Relaxed structures from a DFT study of Zn on Ga's site in InGaAs2 (P-4m2); In and Ga in alternate (001) planes (the real alloy is mostly random)

They can include metastable forms, forms that only their symmetry keeps from distorting, and reference structures, such as a clean host or a free molecule. Many lattices were held, and may come from another functional. Learned potentials proposed many of the starting structures, and made any amorphous part.

A supercell with the defect (108 As, 53 Ga, 54 In and 1 Zn atoms, charge -1), relaxed in r2SCAN:
216
Lattice="12.459 -12.459 0 12.459 12.459 0 0 0 17.7673" pbc="T T T"
In 12.445 -12.425 0.019
In 8.308 -8.305 -0.001
In 12.444 -8.334 0.018
In 8.306 -4.15 0.002
In 12.459 -4.162 0.008
In 16.612 -4.163 0.008
In 20.765 -4.15 0.002
In 4.153 -4.137 0.009
In 4.167 0.034 0.019
In 8.304 0.004 -0.002
In 12.458 0 0
In 16.613 0 0
In 20.767 0.004 -0.002
In 4.168 4.125 0.017
In 8.304 4.154 -0.002
In 12.458 4.159 0
In 16.613 4.159 0
In 12.459 8.322 0.01
As 12.456 -10.378 1.627
As 8.307 -6.228 1.609
As 12.466 -6.235 1.61
As 16.605 -6.235 1.61
As 4.146 -2.065 1.612
As 8.304 -2.073 1.609
As 12.459 -2.075 1.607
As 16.612 -2.075 1.607
As 20.766 -2.073 1.609
As 4.156 2.081 1.626
As 8.324 2.079 1.607
As 12.465 2.079 1.606
As 16.606 2.079 1.606
As 20.746 2.079 1.607
As 8.304 6.231 1.608
As 12.459 6.233 1.608
As 16.612 6.234 1.607
As 12.466 10.394 1.612
Ga 10.386 -10.385 2.927
Ga 6.226 2.074 2.927
Ga 6.23 -6.232 2.961
Ga 10.391 -6.241 2.961
Ga 14.535 -6.238 2.994
Ga 2.076 -2.074 2.996
Ga 6.222 -2.071 2.961
Ga 10.382 -2.08 2.961
Ga 14.535 -2.072 2.964
Ga 18.689 -2.08 2.961
Zn 2.079 2.073 2.966
Ga 10.391 2.074 2.959
Ga 14.535 2.073 2.962
Ga 18.679 2.074 2.959
Ga 6.221 6.218 2.961
Ga 10.382 6.227 2.961
Ga 14.535 6.219 2.964
Ga 10.39 10.388 2.961
As 10.389 -8.315 4.313
As 14.535 -8.307 4.298
As 6.228 -4.153 4.315
As 10.383 -4.157 4.315
As 18.688 -4.157 4.315
As 14.535 -4.139 4.316
As 2.076 -0.005 4.301
As 6.222 0.006 4.313
As 10.381 -0.002 4.316
As 14.535 0.002 4.317
As 18.689 -0.002 4.316
As 22.849 0.006 4.313
As 6.222 4.144 4.313
As 14.535 4.145 4.317
As 10.381 4.151 4.316
As 18.689 4.151 4.316
As 10.383 8.306 4.315
As 14.535 8.286 4.317
In 8.318 -8.303 5.915
In 12.489 -8.291 5.904
In 16.581 -8.291 5.904
In 8.306 -4.151 5.921
In 12.461 -4.154 5.924
In 16.61 -4.154 5.923
In 4.151 -4.149 5.924
In 0.03 -0.013 5.905
In 4.123 -0.013 5.905
In 8.293 0.002 5.914
In 12.457 0.001 5.923
In 16.614 0.001 5.923
In 20.777 0.002 5.914
In 8.294 4.156 5.914
In 12.457 4.156 5.923
In 16.614 4.156 5.923
In 8.306 8.308 5.921
In 12.46 8.31 5.924
As 12.461 -10.381 7.51
As 8.306 -6.229 7.53
As 12.454 -6.227 7.535
As 16.617 -6.227 7.535
As 4.158 -2.075 7.536
As 8.306 -2.073 7.53
As 12.459 -2.075 7.531
As 16.612 -2.075 7.531
As 20.765 -2.073 7.53
As 4.151 2.078 7.51
As 8.303 2.079 7.527
As 12.458 2.078 7.531
As 16.613 2.078 7.531
As 20.767 2.079 7.527
As 8.306 6.23 7.53
As 12.459 6.231 7.532
As 16.612 6.231 7.532
As 12.453 10.384 7.536
Ga 10.394 -10.385 8.872
Ga 6.23 -6.233 8.883
Ga 10.383 -6.23 8.886
Ga 14.535 -6.232 8.881
Ga 6.229 -2.083 8.886
Ga 10.381 -2.079 8.883
Ga 14.535 -2.08 8.884
Ga 18.689 -2.079 8.883
Ga 2.076 2.073 8.866
Ga 6.218 2.073 8.872
Ga 10.378 2.074 8.881
Ga 14.535 2.074 8.883
Ga 18.693 2.074 8.881
Ga 6.229 6.229 8.886
Ga 10.381 6.226 8.883
Ga 14.535 6.227 8.885
Ga 10.383 10.376 8.887
Ga 14.535 10.378 8.882
As 10.385 -8.31 10.236
As 14.535 -8.311 10.234
As 6.23 -4.158 10.241
As 10.382 -4.153 10.241
As 14.535 -4.155 10.239
As 18.689 -4.153 10.241
As 2.076 0 10.234
As 6.227 0 10.236
As 10.381 -0.001 10.237
As 14.535 -0.002 10.238
As 18.689 -0.001 10.237
As 22.844 0 10.236
As 6.227 4.149 10.236
As 10.382 4.15 10.238
As 14.535 4.151 10.239
As 18.689 4.15 10.238
As 10.382 8.301 10.241
As 14.535 8.303 10.24
In 12.461 -12.453 11.845
In 8.309 -8.305 11.842
In 12.461 -8.306 11.845
In 8.306 -4.151 11.845
In 12.46 -4.154 11.847
In 16.611 -4.154 11.847
In 20.765 -4.151 11.845
In 4.152 -4.146 11.849
In 4.15 0.005 11.845
In 8.303 0.003 11.842
In 12.458 0.001 11.845
In 16.613 0.002 11.845
In 20.768 0.003 11.842
In 4.15 4.153 11.845
In 8.303 4.154 11.842
In 12.458 4.157 11.845
In 16.613 4.157 11.846
In 12.46 8.313 11.849
As 8.308 -2.074 13.45
As 20.763 -2.074 13.45
As 12.461 -10.38 13.457
As 8.304 -6.227 13.45
As 12.46 -6.23 13.455
As 16.611 -6.23 13.455
As 4.151 -2.07 13.456
As 12.46 -2.075 13.453
As 16.611 -2.075 13.453
As 4.151 2.079 13.457
As 8.307 2.079 13.451
As 12.459 2.079 13.452
As 16.611 2.079 13.452
As 20.764 2.079 13.451
As 8.308 6.232 13.45
As 12.46 6.233 13.454
As 16.611 6.233 13.454
As 12.461 10.389 13.456
Ga 6.229 -6.23 14.807
Ga 10.379 -6.232 14.803
Ga 14.535 -6.244 14.817
Ga 2.076 -2.066 14.819
Ga 6.233 -2.078 14.804
Ga 10.383 -2.08 14.806
Ga 14.535 -2.084 14.809
Ga 18.688 -2.08 14.806
Ga 2.076 2.074 14.823
Ga 6.231 2.074 14.808
Ga 10.382 2.074 14.805
Ga 14.535 2.074 14.807
Ga 18.688 2.074 14.806
Ga 22.839 2.074 14.808
Ga 6.233 6.227 14.803
Ga 10.383 6.229 14.807
Ga 14.535 6.232 14.81
Ga 10.379 10.381 14.804
As 10.381 -8.303 16.155
As 14.535 -8.309 16.181
As 6.228 -4.154 16.161
As 10.384 -4.155 16.16
As 14.535 -4.158 16.163
As 18.687 -4.155 16.16
As 2.076 0.002 16.182
As 6.23 -0.007 16.156
As 10.383 -0.002 16.159
As 14.535 -0.003 16.16
As 18.688 -0.002 16.159
As 22.841 -0.007 16.156
As 6.231 4.156 16.155
As 10.383 4.152 16.159
As 14.535 4.152 16.16
As 18.688 4.152 16.159
As 10.384 8.305 16.161
As 14.535 8.308 16.164
